Relaxed surfaces of Pt2Sn2SeS (P21)

Miller indices refer to the conventional cell with roughly a = 6.2 Å, b = 6.2 Å, c = 6.2 Å, beta = 90.2°. A slab's termination, or an adsorbate's site, needn't be the most stable one. Unless it was free, the lattice is the bulk crystal's, which may come from another functional.

A (100) slab (8 Pt, 4 S, 4 Se and 8 Sn atoms), relaxed in r2SCAN:
24
Lattice="6.2226 0 0 0 6.2439 0 0 0 25.2278" pbc="T T F"
Se 2.241 2.276 7.068
S 5.341 0.762 7.316
Pt 3.141 0.076 7.987
Pt 6.205 2.935 7.95
Sn 0.72 5.432 8.521
Sn 3.82 3.819 8.555
Sn 0.849 2.242 10.304
Sn 3.954 0.662 10.399
Pt 3.173 3.106 11.047
Pt 0.116 6.092 11.069
S 2.426 5.376 11.725
Se 5.533 3.783 11.784
Se 2.422 2.229 13.444
S 5.537 0.636 13.502
Pt 0.062 2.906 14.181
Pt 3.228 6.164 14.159
Sn 0.843 5.351 14.829
Sn 3.961 3.77 14.924
Sn 3.831 0.581 16.707
Sn 0.708 2.193 16.673
Pt 0.03 5.936 17.241
Pt 3.094 3.077 17.278
S 2.229 5.25 17.911
Se 5.353 3.736 18.16
